Relaxed surfaces of Cs3ErAs2 (Ibam)

Miller indices refer to the conventional cell with roughly a = 8.7 Å, b = 16.1 Å, c = 7.4 Å. A slab's termination, or an adsorbate's site, needn't be the most stable one. Unless it was free, the lattice is the bulk crystal's, which may come from another functional.

A (010) slab (8 As, 12 Cs and 4 Er atoms), relaxed in r2SCAN:
24
Lattice="7.3849 0 0 0 8.6732 0 0 0 30.4596" pbc="T T F"
Cs 3.692 2.59 8.183
Cs 0 6.083 8.183
As 0 2.839 9.723
As 3.692 5.834 9.723
Cs 1.846 0 11.119
Cs 5.539 0 11.119
Er 1.846 4.337 11.231
Er 5.539 4.337 11.231
As 3.692 2.765 12.67
As 0 5.908 12.67
Cs 0 2.376 14.196
Cs 3.692 6.297 14.196
Cs 3.692 1.96 16.264
Cs 0 6.713 16.264
As 0 1.572 17.79
As 3.692 7.101 17.79
Er 1.846 0 19.229
Er 5.539 0 19.229
Cs 1.846 4.337 19.34
Cs 5.539 4.337 19.34
As 3.692 1.498 20.737
As 0 7.175 20.737
Cs 0 1.746 22.277
Cs 3.692 6.927 22.277

A (110) slab (8 As, 12 Cs and 4 Er atoms), relaxed in r2SCAN:
24
Lattice="7.3849 0 0 3.6924 9.1619 0 0 0 31.6601" pbc="T T F"
Cs 5.766 7.07 8.423
Cs 7.183 1.452 8.995
As 3.651 0.548 9.981
As 3.742 7.181 11.291
Cs 7.545 5.634 11.827
Er 9.21 9.124 11.997
Er 1.851 0.027 12.057
Cs 3.741 3.575 12.072
As 7.336 2.036 12.631
As 7.404 8.572 14.093
Cs 3.711 7.397 15.083
Cs 5.538 2.032 15.834
Cs 1.847 2.073 15.826
Cs 7.366 5.87 16.577
As 3.673 4.695 17.567
As 7.434 2.07 19.029
Cs 3.644 0.53 19.588
Er 5.534 4.078 19.604
Er 1.867 4.143 19.663
Cs 3.533 7.633 19.833
As 7.335 6.086 20.369
As 3.734 3.557 21.679
Cs 7.586 2.653 22.666
Cs 5.311 6.197 23.237
